Relaxed structures from a DFT study of these cases:
- the reaction Hf(NEtMe)4 → HfC12H32N4* (in which the surface's N-Si bond parts; Hf(NEtMe)4 = tetrakis(ethylmethylamido)hafnium) on amorphous Si3N4 with 4.3 NH2 and 4.3 NH per nm²
- the reaction N-H* + Hf(NEtMe)4 → N-Hf(NEtMe)3* + HNEtMe (Hf(NEtMe)4 = tetrakis(ethylmethylamido)hafnium) on amorphous Si3N4 with 4.3 NH2 and 4.3 NH per nm²
- tetrakis(ethylmethylamido)hafnium adsorbed on amorphous Si3N4 with 4.3 NH2 and 4.3 NH per nm²

They can include metastable forms and reference structures, such as a clean host or a free molecule. Learned potentials proposed many of the starting structures, and made any amorphous part.

A slab (C12H88HfN96Si62), relaxed in r2SCAN+rVV10 with the first 78 atoms held:
259
Lattice="14.8504 0 0 -0.2059 15.6823 0 0 0 32.5" pbc="T T F"
H 13.02 4.703 6
H 5.492 12.544 6
H 11.577 2.737 6.169
H 2.224 5.796 6.18
H 4.048 10.578 6.169
H 9.546 13.637 6.18
H 4.895 0.087 6.398
H 6.408 2.757 6.418
H 12.217 7.928 6.398
H 13.73 10.598 6.418
H 0.223 4.558 6.589
H 7.545 12.399 6.589
H 4.157 3.87 6.727
H 11.479 11.711 6.727
H 0.017 7.137 6.786
H 7.34 14.978 6.786
Si 12.192 3.86 6.898
Si 4.664 11.701 6.898
H 9.923 7.277 7.009
H 2.395 15.118 7.009
H 13.265 0.943 7.178
H 5.736 8.784 7.178
N 12.342 7.451 7.282
N 4.814 15.292 7.282
H 1.965 1.413 7.474
N 8.97 2.868 7.483
N 0.587 4.529 7.536
Si 2.178 5.07 7.478
H 9.287 9.254 7.474
N 1.441 10.709 7.483
N 7.909 12.37 7.536
Si 9.501 12.911 7.478
N 3.631 4.099 7.553
H 8.647 6.42 7.608
H 5.314 6.986 7.606
N 10.953 11.94 7.553
H 1.118 14.262 7.608
H 12.636 14.827 7.606
Si 7.124 2.7 7.714
N 10.98 4.927 7.706
Si 14.446 10.541 7.714
N 3.452 12.768 7.706
N 5.484 6.014 7.828
N 12.807 13.855 7.828
Si 10.975 6.671 7.867
Si 13.918 7.426 7.882
Si 3.447 14.512 7.867
Si 6.389 15.267 7.882
N 8.33 5.551 8.019
N 0.802 13.392 8.019
N 13.073 3.293 8.276
N 5.545 11.134 8.276
N 2.119 1.667 8.433
Si 9.514 4.366 8.401
N 9.441 9.508 8.433
Si 1.986 12.207 8.401
N 6.909 1.189 8.522
Si 13.011 1.568 8.501
N 14.232 9.03 8.522
Si 5.483 9.41 8.501
Si 4.238 5.205 8.708
Si 11.56 13.046 8.708
Si 14.318 4.451 8.774
Si 6.811 5.541 8.783
N 2.79 6.118 8.84
Si 6.79 12.292 8.774
Si 14.133 13.382 8.783
N 10.112 13.959 8.84
Si 9.845 1.893 8.914
N 6.641 3.792 8.904
Si 2.317 9.734 8.914
N 13.964 11.633 8.904
N 11.346 1.037 8.985
N 3.818 8.878 8.985
N 14.023 6.166 9.137
N 6.495 14.007 9.137
N 10.729 7.092 9.543
N 3.201 14.934 9.543
Si 3.139 1.017 9.627
N 14.397 1.112 9.569
Si 0.95 2.167 9.619
Si 10.489 8.888 9.623
N 6.856 8.998 9.57
Si 8.28 10.016 9.618
N 9.873 3.374 9.777
Si 2.89 7.548 9.835
N 2.33 11.241 9.784
Si 10.303 15.397 9.765
N 9.068 0.675 9.938
N 1.492 8.558 9.881
N 4.629 1.672 9.991
Si 5.549 3.082 10.036
N 0.438 3.77 9.997
N 11.95 9.596 10.037
N 7.796 11.625 10.016
Si 12.873 11.047 10.136
Si 7.401 1.062 10.204
Si 14.707 9.007 10.234
N 4.68 4.52 10.339
N 6.419 6.375 10.311
N 11.831 12.425 10.3
N 13.743 14.147 10.402
N 2.139 1.832 10.812
Si 13.84 6.379 10.822
N 9.448 9.654 10.819
Si 6.997 7.85 10.907
Si 6.289 14.143 10.852
Si 14.401 15.632 10.94
N 6.811 2.453 11.074
Si 11.047 6.25 11.085
Si 3.475 14.061 11.127
N 6.389 0.083 11.231
N 14.124 10.425 11.154
N 11.267 15.235 11.196
N 12.555 5.358 11.299
N 13.705 7.991 11.253
N 5.003 13.131 11.307
Si 12.284 13.775 11.281
Si 10.228 3.4 11.431
N 3.523 7.346 11.446
Si 5.726 5.35 11.5
Si 2.627 11.202 11.451
H 8.46 14.355 11.534
Si 4.954 0.987 11.595
Si 0.729 4.347 11.606
N 0.434 5.988 11.576
N 8.426 7.243 11.628
Si 12.261 8.857 11.621
N 9.978 5.069 11.693
Si 8.019 12.099 11.691
N 0.938 15.042 11.731
N 11.776 2.679 11.795
N 4.172 10.433 11.757
N 2.452 12.874 11.848
N 7.684 13.741 11.758
Si 12.086 0.978 12.148
N 3.583 15.498 12.128
Si 2.718 2.651 12.246
N 2.336 4.32 12.213
N 11.093 7.639 12.154
N 13.804 0.765 12.272
N 7.166 4.708 12.339
N 6.167 8.538 12.28
Si 4.419 8.748 12.259
Si 9.961 10.299 12.327
Si 12.773 4 12.399
Si 8.534 5.703 12.382
N 1.576 10.296 12.436
Si 5.176 11.712 12.362
N 9.12 2.623 12.481
Si 7.473 3.037 12.513
Si 3.125 5.911 12.53
H 0.615 6.474 12.451
N 9.537 11.933 12.515
N 4.377 2.327 12.556
N 14.439 3.488 12.602
N 11.637 10.129 12.622
N 6.837 11.224 12.579
Si -0.023 10.858 12.684
Si 1.034 13.534 12.68
Si 2.201 0.099 12.88
N 4.775 5.653 12.895
Si 9.472 7.812 12.874
N 14.683 12.471 13.045
N 12.047 13.378 12.953
H 2.011 9.7 13.128
Si 14.768 1.904 13.237
H 9.525 2.093 13.24
N 1.678 1.709 13.327
Si 7.155 9.656 13.282
H 12.924 12.922 13.294
H 4.817 2.572 13.435
N 8.91 9.356 13.367
H 12.105 10.273 13.508
Si 10.51 12.913 13.54
H 8.544 14.171 13.581
N 11.385 0.766 13.738
H 5.109 5.174 13.718
N 2.143 6.481 13.815
N 12.165 4.503 13.942
N 9.055 6.463 13.877
N 3.843 8.772 13.907
H 14.319 8.906 13.923
H 5.753 14.831 13.91
N 6.81 2.503 14.026
N 14.139 9.903 13.99
N 4.687 11.99 14.008
N 1.63 14.542 14.005
H 9.806 15.167 13.971
H 12.085 5.504 14.065
H 3.79 12.452 14.107
N 9.43 14.212 14.1
H 11.676 15.66 14.149
H 2.343 7.391 14.21
H 6.972 1.536 14.276
H 11.618 1.569 14.317
H 3.971 9.701 14.298
H 1.759 5.814 14.466
H 9.728 5.986 14.462
H 4.297 8.099 14.513
H 5.384 12.511 14.528
H 12.613 4.084 14.745
H 5.227 0.497 14.799
N 14.072 1.828 14.83
H 7.084 3.087 14.806
H 2.184 14.227 14.785
N 6.703 9.726 14.938
H 14.457 10.218 14.899
C 5.401 15.159 14.889
H 5.812 10.156 15.145
H 13.653 12.541 15.09
H 14.049 0.877 15.185
H 10.091 10.273 15.206
N 10.753 12.276 15.224
H 4.545 14.538 15.155
H 11.863 10.448 15.286
H 14.601 2.376 15.5
H 6.84 8.883 15.481
H 11.728 14.122 15.532
H 7.565 0.001 15.614
C 10.909 10.866 15.614
C 6.502 15.073 15.935
C 11.731 13.122 15.975
C 13.172 12.643 16.066
H 11.361 0.305 16.243
N 6.978 13.713 16.206
Hf 9.015 13.537 16.35
H 4.992 13.039 16.548
H 13.237 11.699 16.608
H 13.739 13.387 16.631
H 10.879 10.808 16.702
H 8.078 10.729 16.831
H 6.146 15.532 16.873
H 6.254 11.899 16.973
C 6 12.957 16.968
H 11.359 13.22 17.011
C 10.876 0.461 17.207
H 10.497 1.495 17.179
N 9.549 15.228 17.329
H 9.366 10.102 17.841
C 8.557 10.851 17.811
N 9.106 12.198 17.907
H 5.94 13.303 18.014
H 12.728 1.06 18.147
H 8.428 0.938 18.225
C 11.923 0.341 18.312
H 12.155 15.022 18.328
C 8.637 15.617 18.396
H 7.801 14.915 18.468
H 7.076 9.537 18.672
C 7.562 10.485 18.913
H 6.791 11.248 19.026
C 9.832 12.398 19.148
H 10.3 13.383 19.163
H 11.499 0.538 19.297
H 10.628 11.643 19.274
H 9.129 15.621 19.377
H 8.058 10.361 19.876
H 9.184 12.328 20.03

A slab (C12H88HfN96Si62), relaxed in r2SCAN+rVV10 with the first 78 atoms held:
259
Lattice="14.8504 0 0 -0.2059 15.6823 0 0 0 32.5" pbc="T T F"
H 13.02 4.703 6
H 5.492 12.544 6
H 11.577 2.737 6.169
H 2.224 5.796 6.18
H 4.048 10.578 6.169
H 9.546 13.637 6.18
H 4.895 0.087 6.398
H 6.408 2.757 6.418
H 12.217 7.928 6.398
H 13.73 10.598 6.418
H 0.223 4.558 6.589
H 7.545 12.399 6.589
H 4.157 3.87 6.727
H 11.479 11.711 6.727
H 0.017 7.137 6.786
H 7.34 14.978 6.786
Si 12.192 3.86 6.898
Si 4.664 11.701 6.898
H 9.923 7.277 7.009
H 2.395 15.118 7.009
H 13.265 0.943 7.178
H 5.736 8.784 7.178
N 12.342 7.451 7.282
N 4.814 15.292 7.282
H 1.965 1.413 7.474
N 8.97 2.868 7.483
N 0.587 4.529 7.536
Si 2.178 5.07 7.478
H 9.287 9.254 7.474
N 1.441 10.709 7.483
N 7.909 12.37 7.536
Si 9.501 12.911 7.478
N 3.631 4.099 7.553
H 8.647 6.42 7.608
H 5.314 6.986 7.606
N 10.953 11.94 7.553
H 1.118 14.262 7.608
H 12.636 14.827 7.606
Si 7.124 2.7 7.714
N 10.98 4.927 7.706
Si 14.446 10.541 7.714
N 3.452 12.768 7.706
N 5.484 6.014 7.828
N 12.807 13.855 7.828
Si 10.975 6.671 7.867
Si 13.918 7.426 7.882
Si 3.447 14.512 7.867
Si 6.389 15.267 7.882
N 8.33 5.551 8.019
N 0.802 13.392 8.019
N 13.073 3.293 8.276
N 5.545 11.134 8.276
N 2.119 1.667 8.433
Si 9.514 4.366 8.401
N 9.441 9.508 8.433
Si 1.986 12.207 8.401
N 6.909 1.189 8.522
Si 13.011 1.568 8.501
N 14.232 9.03 8.522
Si 5.483 9.41 8.501
Si 4.238 5.205 8.708
Si 11.56 13.046 8.708
Si 14.318 4.451 8.774
Si 6.811 5.541 8.783
N 2.79 6.118 8.84
Si 6.79 12.292 8.774
Si 14.133 13.382 8.783
N 10.112 13.959 8.84
Si 9.845 1.893 8.914
N 6.641 3.792 8.904
Si 2.317 9.734 8.914
N 13.964 11.633 8.904
N 11.346 1.037 8.985
N 3.818 8.878 8.985
N 14.023 6.166 9.137
N 6.495 14.007 9.137
N 10.729 7.092 9.543
N 3.201 14.934 9.543
Si 3.138 1.026 9.628
N 14.388 1.168 9.56
Si 0.963 2.194 9.616
Si 10.46 8.867 9.628
N 6.859 9.009 9.561
Si 8.284 10.035 9.616
N 9.861 3.391 9.788
Si 2.902 7.546 9.839
N 2.334 11.232 9.787
Si 10.224 15.386 9.838
N 9.028 0.709 9.892
N 1.499 8.549 9.889
N 4.624 1.682 9.994
Si 5.542 3.095 10.038
N 0.447 3.791 9.997
N 11.944 9.524 9.997
Si 12.864 10.936 10.037
N 7.769 11.631 9.998
Si 7.382 1.083 10.216
Si 14.704 8.926 10.216
N 4.678 4.534 10.345
N 6.42 6.386 10.317
N 11.999 12.375 10.343
N 13.742 14.226 10.317
N 2.15 1.869 10.807
Si 13.798 6.343 10.823
N 9.47 9.707 10.807
Si 6.266 14.183 10.822
Si 14.515 0.031 10.896
Si 6.984 7.874 10.898
N 6.786 2.482 11.097
Si 11.023 6.259 11.101
N 14.109 10.324 11.092
Si 3.491 14.099 11.099
N 6.357 0.111 11.254
N 12.508 5.324 11.269
N 13.68 7.953 11.253
N 4.975 13.162 11.258
Si 2.654 11.257 11.449
Si 10.186 3.417 11.451
Si 5.723 5.368 11.511
N 3.516 7.372 11.461
Si 13.042 13.209 11.511
N 10.841 15.211 11.457
Si 4.927 1.013 11.611
Si 0.704 4.34 11.622
N 0.393 5.975 11.594
N 8.425 7.311 11.619
Si 12.249 8.855 11.614
Si 8.024 12.182 11.621
N 7.71 13.815 11.594
N 0.903 15.149 11.608
N 11.711 2.662 11.833
N 9.954 5.095 11.76
N 4.18 10.507 11.837
N 2.423 12.933 11.762
N 11.075 7.672 12.141
N 3.547 15.514 12.136
N 2.309 4.331 12.242
N 9.63 12.172 12.237
N 13.691 0.744 12.265
Si 11.94 0.946 12.274
Si 2.691 2.664 12.262
N 6.159 8.59 12.266
Si 4.41 8.792 12.276
Si 10.014 10.506 12.259
Si 12.739 3.982 12.399
N 7.166 4.752 12.377
Si 8.52 5.785 12.427
Si 5.208 11.829 12.397
N 14.484 12.592 12.378
Si 0.987 13.625 12.425
N 9.086 2.654 12.519
Si 7.448 3.068 12.541
Si 3.104 5.925 12.543
H 0.526 6.462 12.473
N 1.551 10.479 12.503
Si -0.085 10.907 12.539
Si 10.425 13.765 12.54
H 7.845 14.303 12.473
N 4.337 2.33 12.587
N 14.401 3.462 12.582
N 11.662 10.179 12.581
N 6.87 11.307 12.585
Si 2.143 0.115 12.839
Si 9.466 7.96 12.841
N 4.756 5.66 12.898
N 12.076 13.503 12.899
Si 14.696 1.878 13.225
H 9.497 2.056 13.227
Si 7.168 9.723 13.226
H 1.966 9.897 13.222
N 1.621 1.702 13.313
N 8.944 9.547 13.316
H 4.826 2.651 13.416
H 12.119 10.431 13.451
H 5.091 5.192 13.727
H 12.402 13.013 13.719
N 2.145 6.478 13.845
N 9.462 14.312 13.84
N 11.334 0.92 13.907
N 8.998 6.642 13.88
N 3.807 8.777 13.913
N 4.791 12.44 13.947
N 1.461 14.485 13.874
N 6.74 2.499 14.027
N 12.317 4.575 13.959
N 14.066 10.344 14.028
H 11.402 4.986 14.075
H 3.868 12.824 14.094
H 6.795 1.503 14.209
H 2.174 7.426 14.184
H 9.484 15.257 14.188
H 14.193 9.365 14.255
H 11.578 0.076 14.414
H 11.743 1.694 14.423
H 1.612 5.834 14.405
H 4.059 7.945 14.436
H 4.197 9.569 14.416
H 8.921 13.665 14.389
H 9.562 6.266 14.628
H 1.962 14.107 14.667
H 4.301 0.757 14.806
N 14.058 1.803 14.835
H 12.572 4.003 14.751
N 6.542 9.644 14.842
H 14.335 10.894 14.834
H 5.123 11.942 14.76
H 7.063 2.989 14.852
H 1.814 11.501 15.03
H 6.354 8.696 15.148
H 13.916 0.855 15.163
H 14.656 2.271 15.507
H 7.19 10.049 15.508
H 6.49 14.019 15.537
H 3.846 14.861 15.526
H 0.128 13.127 15.617
C 4.223 0.237 15.763
H 2.198 0.928 16.01
H 3.251 11.334 16.012
C 2.164 11.448 16.074
H 1.841 9.312 16.159
H 5.188 0.31 16.268
H 7.383 12.69 16.274
C 7.089 13.735 16.406
H 8.001 14.337 16.428
C 3.117 0.837 16.613
C 1.584 10.202 16.74
C 0.462 13.072 16.664
H 0.496 10.245 16.822
N 1.865 12.696 16.759
H 3.404 1.867 16.883
H 5.591 11.257 17.066
H 0.308 14.067 17.095
H 14.648 12.38 17.202
H 1.986 10.084 17.749
C 6.303 13.933 17.7
N 2.864 0.068 17.822
N 5.049 13.212 17.762
H 6.094 15 17.832
C 5.214 11.782 17.956
Hf 3.097 13.757 18.002
H 1.019 1.027 18.247
H 4.25 11.314 18.205
H 6.939 13.64 18.553
C 1.988 0.793 18.72
H 5.895 11.561 18.793
H 2.431 1.753 19.027
H 0.763 12.199 19.259
H 1.785 0.209 19.62
N 2.464 13.267 19.885
C 1.267 12.502 20.177
H 4.184 15.362 20.286
H 5.149 13.88 20.365
H 1.499 11.588 20.746
H 0.553 13.082 20.781
C 4.391 14.469 20.885
C 3.127 13.659 21.116
H 3.371 12.766 21.716
H 2.427 14.249 21.733
H 4.811 14.8 21.836

A slab (C12H88HfN96Si62), relaxed in r2SCAN+rVV10 with the first 78 atoms held:
259
Lattice="14.8504 0 0 -0.2059 15.6823 0 0 0 32.5" pbc="T T F"
H 13.02 4.703 6
H 5.492 12.544 6
H 11.577 2.737 6.169
H 2.224 5.796 6.18
H 4.048 10.578 6.169
H 9.546 13.637 6.18
H 4.895 0.087 6.398
H 6.408 2.757 6.418
H 12.217 7.928 6.398
H 13.73 10.598 6.418
H 0.223 4.558 6.589
H 7.545 12.399 6.589
H 4.157 3.87 6.727
H 11.479 11.711 6.727
H 0.017 7.137 6.786
H 7.34 14.978 6.786
Si 12.192 3.86 6.898
Si 4.664 11.701 6.898
H 9.923 7.277 7.009
H 2.395 15.118 7.009
H 13.265 0.943 7.178
H 5.736 8.784 7.178
N 12.342 7.451 7.282
N 4.814 15.292 7.282
H 1.965 1.413 7.474
N 8.97 2.868 7.483
N 0.587 4.529 7.536
Si 2.178 5.07 7.478
H 9.287 9.254 7.474
N 1.441 10.709 7.483
N 7.909 12.37 7.536
Si 9.501 12.911 7.478
N 3.631 4.099 7.553
H 8.647 6.42 7.608
H 5.314 6.986 7.606
N 10.953 11.94 7.553
H 1.118 14.262 7.608
H 12.636 14.827 7.606
Si 7.124 2.7 7.714
N 10.98 4.927 7.706
Si 14.446 10.541 7.714
N 3.452 12.768 7.706
N 5.484 6.014 7.828
N 12.807 13.855 7.828
Si 10.975 6.671 7.867
Si 13.918 7.426 7.882
Si 3.447 14.512 7.867
Si 6.389 15.267 7.882
N 8.33 5.551 8.019
N 0.802 13.392 8.019
N 13.073 3.293 8.276
N 5.545 11.134 8.276
N 2.119 1.667 8.433
Si 9.514 4.366 8.401
N 9.441 9.508 8.433
Si 1.986 12.207 8.401
N 6.909 1.189 8.522
Si 13.011 1.568 8.501
N 14.232 9.03 8.522
Si 5.483 9.41 8.501
Si 4.238 5.205 8.708
Si 11.56 13.046 8.708
Si 14.318 4.451 8.774
Si 6.811 5.541 8.783
N 2.79 6.118 8.84
Si 6.79 12.292 8.774
Si 14.133 13.382 8.783
N 10.112 13.959 8.84
Si 9.845 1.893 8.914
N 6.641 3.792 8.904
Si 2.317 9.734 8.914
N 13.964 11.633 8.904
N 11.346 1.037 8.985
N 3.818 8.878 8.985
N 14.023 6.166 9.137
N 6.495 14.007 9.137
N 10.729 7.092 9.543
N 3.201 14.934 9.543
Si 3.139 1.027 9.628
N 14.388 1.17 9.56
Si 0.963 2.195 9.616
Si 10.461 8.867 9.627
N 6.859 9.009 9.561
Si 8.284 10.034 9.616
N 9.862 3.391 9.788
Si 2.901 7.545 9.838
N 2.334 11.232 9.788
Si 10.224 15.386 9.839
N 9.028 0.709 9.891
N 1.499 8.55 9.891
N 4.624 1.684 9.999
Si 5.543 3.096 10.04
N 0.449 3.792 9.997
N 11.947 9.521 9.988
Si 12.863 10.935 10.036
N 7.769 11.631 9.998
Si 7.382 1.085 10.216
Si 14.704 8.926 10.216
N 4.678 4.535 10.344
N 6.421 6.385 10.317
N 12 12.375 10.343
N 13.74 14.23 10.314
N 2.15 1.869 10.807
Si 13.797 6.344 10.823
N 9.469 9.706 10.808
Si 6.271 14.185 10.823
Si 14.514 0.033 10.895
Si 6.985 7.873 10.898
N 6.791 2.484 11.094
Si 11.02 6.259 11.1
N 14.108 10.324 11.09
Si 3.495 14.101 11.101
N 6.359 0.112 11.254
N 12.507 5.325 11.272
N 13.679 7.952 11.253
N 4.981 13.167 11.272
Si 10.184 3.415 11.451
Si 5.721 5.369 11.512
N 3.517 7.37 11.459
Si 2.656 11.258 11.451
Si 13.046 13.21 11.509
N 10.838 15.209 11.46
Si 4.927 1.014 11.615
Si 0.705 4.343 11.62
N 0.392 5.977 11.594
N 8.425 7.308 11.62
Si 12.249 8.855 11.608
Si 8.026 12.182 11.621
N 7.718 13.818 11.591
N 0.902 15.153 11.611
N 11.71 2.66 11.834
N 9.953 5.093 11.761
N 4.183 10.505 11.833
N 2.428 12.936 11.762
N 11.073 7.673 12.136
N 3.548 15.515 12.141
N 2.308 4.333 12.239
N 9.629 12.17 12.243
N 13.691 0.746 12.266
Si 11.94 0.945 12.275
Si 2.692 2.667 12.26
N 6.161 8.589 12.266
Si 4.41 8.789 12.274
Si 10.013 10.504 12.261
Si 12.738 3.982 12.396
N 7.163 4.753 12.38
Si 8.519 5.783 12.429
Si 5.208 11.826 12.401
N 14.491 12.598 12.366
Si 0.993 13.628 12.422
N 9.085 2.651 12.517
Si 7.447 3.068 12.542
Si 3.103 5.926 12.543
H 0.525 6.465 12.473
N 1.555 10.491 12.512
Si -0.082 10.912 12.536
Si 10.428 13.762 12.544
H 7.849 14.307 12.47
N 4.341 2.339 12.582
N 14.4 3.465 12.58
N 11.654 10.169 12.577
N 6.872 11.308 12.584
Si 2.143 0.122 12.836
Si 9.467 7.958 12.841
N 4.754 5.664 12.899
N 12.079 13.497 12.897
Si 14.696 1.883 13.224
H 9.498 2.063 13.232
Si 7.165 9.724 13.225
H 1.964 9.909 13.235
N 1.621 1.706 13.314
N 8.941 9.544 13.317
H 12.18 10.501 13.378
H 4.796 2.594 13.453
H 5.084 5.178 13.721
H 12.419 13.043 13.733
N 2.141 6.473 13.846
N 11.336 0.915 13.909
N 9.001 6.641 13.882
N 3.804 8.764 13.906
N 9.473 14.306 13.854
N 1.464 14.49 13.876
N 6.748 2.499 14.031
N 12.311 4.567 13.962
N 14.042 10.363 13.999
N 4.781 12.413 13.963
H 11.389 4.967 14.068
H 3.861 12.815 14.079
H 6.845 1.51 14.232
H 2.164 7.419 14.194
H 14.084 9.376 14.226
H 9.483 15.254 14.194
H 11.581 0.068 14.412
H 11.751 1.684 14.426
H 1.601 5.825 14.395
H 4.051 7.925 14.419
H 4.207 9.544 14.418
H 8.907 13.662 14.381
H 9.568 6.266 14.628
H 12.745 7.596 14.642
H 2.011 14.118 14.637
H 12.537 3.958 14.737
N 14.048 1.82 14.831
H 7.046 3.02 14.845
N 6.522 9.66 14.835
H 14.275 10.885 14.844
H 5.036 11.836 14.752
H 13.922 0.873 15.17
H 6.391 8.714 15.172
H 11.584 8.761 15.298
H 11.92 11.141 15.339
H 14.637 2.306 15.497
H 7.12 10.139 15.5
H 1.309 11.961 15.456
H 14.197 13.346 15.454
C 12.275 7.959 15.57
H 10.21 10.777 15.577
H 0.063 7.356 15.79
H 10.827 12.423 15.865
H 11.672 7.124 15.953
H 1.239 9.534 15.953
C 11.055 11.352 15.986
H 13.302 5.587 16.402
N 13.257 8.425 16.535
H 2.752 10.235 16.522
C 1.1 11.625 16.489
C 14.04 13.045 16.503
C 14.338 7.468 16.728
C 1.671 10.233 16.674
H 12.976 13.13 16.734
N 14.524 11.694 16.758
H 1.632 12.335 17.145
H 14.574 13.783 17.122
C 13.89 6.079 17.177
H 14.762 5.454 17.383
N 11.35 11.009 17.368
H 0.184 7.873 17.47
Hf 13.225 10.244 17.485
H 1.472 9.859 17.682
H 9.336 10.798 17.889
H 13.29 6.14 18.088
C 10.242 11.32 18.242
H 10.009 12.397 18.175
N 13.766 9.902 19.41
H 12.678 8.11 19.452
C 10.508 10.946 19.686
H 14.678 11.743 19.693
H 10.676 9.872 19.785
H 1.624 10.006 19.992
C 13.329 8.702 20.101
H 11.393 11.459 20.066
C 14.487 10.83 20.266
H 9.656 11.217 20.313
H 14.162 8.054 20.4
C 0.961 10.297 20.809
H 12.757 8.949 21.008
H 13.848 11.119 21.118
H 1.464 11.064 21.401
H 0.813 9.429 21.452

A slab (H56N92Si62), relaxed in r2SCAN+rVV10 with the first 78 atoms held:
210
Lattice="14.8504 0 0 -0.2059 15.6823 0 0 0 32.5" pbc="T T F"
H 13.02 4.703 6
H 5.492 12.544 6
H 11.577 2.737 6.169
H 2.224 5.796 6.18
H 4.048 10.578 6.169
H 9.546 13.637 6.18
H 4.895 0.087 6.398
H 6.408 2.757 6.418
H 12.217 7.928 6.398
H 13.73 10.598 6.418
H 0.223 4.558 6.589
H 7.545 12.399 6.589
H 4.157 3.87 6.727
H 11.479 11.711 6.727
H 0.017 7.137 6.786
H 7.34 14.978 6.786
Si 12.192 3.86 6.898
Si 4.664 11.701 6.898
H 9.923 7.277 7.009
H 2.395 15.118 7.009
H 13.265 0.943 7.178
H 5.736 8.784 7.178
N 12.342 7.451 7.282
N 4.814 15.292 7.282
H 1.965 1.413 7.474
N 8.97 2.868 7.483
N 0.587 4.529 7.536
Si 2.178 5.07 7.478
H 9.287 9.254 7.474
N 1.441 10.709 7.483
N 7.909 12.37 7.536
Si 9.501 12.911 7.478
N 3.631 4.099 7.553
H 8.647 6.42 7.608
H 5.314 6.986 7.606
N 10.953 11.94 7.553
H 1.118 14.262 7.608
H 12.636 14.827 7.606
Si 7.124 2.7 7.714
N 10.98 4.927 7.706
Si 14.446 10.541 7.714
N 3.452 12.768 7.706
N 5.484 6.014 7.828
N 12.807 13.855 7.828
Si 10.975 6.671 7.867
Si 13.918 7.426 7.882
Si 3.447 14.512 7.867
Si 6.389 15.267 7.882
N 8.33 5.551 8.019
N 0.802 13.392 8.019
N 13.073 3.293 8.276
N 5.545 11.134 8.276
N 2.119 1.667 8.433
Si 9.514 4.366 8.401
N 9.441 9.508 8.433
Si 1.986 12.207 8.401
N 6.909 1.189 8.522
Si 13.011 1.568 8.501
N 14.232 9.03 8.522
Si 5.483 9.41 8.501
Si 4.238 5.205 8.708
Si 11.56 13.046 8.708
Si 14.318 4.451 8.774
Si 6.811 5.541 8.783
N 2.79 6.118 8.84
Si 6.79 12.292 8.774
Si 14.133 13.382 8.783
N 10.112 13.959 8.84
Si 9.845 1.893 8.914
N 6.641 3.792 8.904
Si 2.317 9.734 8.914
N 13.964 11.633 8.904
N 11.346 1.037 8.985
N 3.818 8.878 8.985
N 14.023 6.166 9.137
N 6.495 14.007 9.137
N 10.729 7.092 9.543
N 3.201 14.934 9.543
Si 3.13 1.02 9.638
N 14.382 1.17 9.565
Si 0.958 2.193 9.613
Si 10.451 8.86 9.639
N 6.853 9.011 9.564
Si 8.279 10.03 9.612
N 9.851 3.391 9.79
Si 2.9 7.545 9.847
N 2.31 11.235 9.786
Si 10.218 15.385 9.844
N 9.023 0.716 9.899
N 1.497 8.561 9.906
N 4.61 1.69 9.99
Si 5.523 3.094 10.009
N 0.45 3.793 9.994
N 11.931 9.532 9.99
Si 12.845 10.935 10.009
N 7.769 11.631 9.994
Si 7.367 1.073 10.218
Si 14.689 8.916 10.219
N 4.678 4.537 10.341
N 6.424 6.394 10.304
N 12 12.378 10.34
N 13.747 14.231 10.304
N 2.127 1.852 10.812
Si 13.811 6.333 10.824
N 9.446 9.69 10.812
Si 6.286 14.172 10.823
Si 14.517 0.03 10.898
Si 6.989 7.877 10.907
N 6.685 2.444 11.143
Si 11.047 6.286 11.109
N 14.012 10.291 11.141
Si 3.519 14.131 11.115
N 6.353 0.091 11.233
N 13.674 7.935 11.231
N 12.52 5.326 11.275
N 4.997 13.171 11.3
Si 2.646 11.271 11.44
Si 10.192 3.43 11.45
Si 5.762 5.349 11.486
N 3.519 7.362 11.466
Si 13.079 13.191 11.488
N 10.828 15.197 11.465
Si 4.982 1.077 11.631
Si 0.709 4.331 11.62
N 0.407 5.97 11.604
N 8.428 7.296 11.62
Si 12.299 8.911 11.63
Si 8.026 12.167 11.619
N 7.738 13.811 11.596
N 0.901 15.144 11.62
N 11.714 2.657 11.817
N 9.987 5.107 11.758
N 4.166 10.489 11.774
N 2.456 12.949 11.76
N 11.087 7.718 12.138
N 3.561 15.563 12.144
N 2.315 4.305 12.232
N 9.631 12.134 12.232
N 13.676 0.721 12.273
Si 11.927 0.944 12.269
Si 2.662 2.628 12.279
N 7.204 4.726 12.311
N 6.159 8.586 12.279
Si 4.415 8.789 12.265
Si 9.981 10.457 12.283
N 14.522 12.575 12.317
Si 12.741 3.977 12.395
Si 8.54 5.767 12.413
Si 5.195 11.774 12.37
Si 1.009 13.615 12.415
N 9.092 2.68 12.525
Si 3.123 5.89 12.536
H 0.51 6.454 12.489
N 1.56 10.538 12.541
Si 10.435 13.721 12.529
H 7.842 14.298 12.477
Si 7.446 3.038 12.561
N 14.402 3.447 12.571
Si -0.093 10.885 12.564
N 6.857 11.301 12.574
N 4.309 2.315 12.692
N 11.63 10.15 12.691
Si 2.147 0.106 12.85
H 4.756 3.217 12.831
Si 9.469 7.935 12.848
H 12.076 11.052 12.83
N 4.765 5.503 12.86
N 12.079 13.35 12.859
H 9.482 1.967 13.135
H 1.909 9.753 13.079
Si 14.68 1.866 13.228
N 1.598 1.679 13.327
N 8.927 9.504 13.329
Si 7.171 9.733 13.281
H 5.191 5.548 13.772
H 12.496 13.34 13.776
N 11.288 0.942 13.885
N 2.237 6.45 13.875
N 9.007 6.611 13.877
N 3.785 8.844 13.887
N 9.549 14.255 13.888
N 1.477 14.461 13.878
N 6.873 2.309 13.998
N 12.321 4.555 13.958
N 14.183 10.161 13.998
N 4.664 12.068 14.002
H 11.414 4.98 14.082
H 3.742 12.481 14.078
H 9.397 15.222 14.124
H 5.899 2.21 14.234
H 2.23 7.416 14.163
H 13.214 10.015 14.228
H 3.938 9.766 14.285
H 11.44 0.1 14.427
H 11.685 1.716 14.409
H 1.669 5.829 14.424
H 8.98 13.601 14.399
H 4.128 8.145 14.534
H 9.574 6.227 14.618
H 5.31 12.605 14.568
H 2.045 14.079 14.619
H 12.579 3.983 14.749
N 14.024 1.811 14.829
H 7.456 2.376 14.818
H -0.074 10.173 14.812
N 6.727 9.753 14.927
H 13.861 0.869 15.166
H 5.812 10.056 15.216
H 14.619 2.277 15.504
H 7.104 9.036 15.526
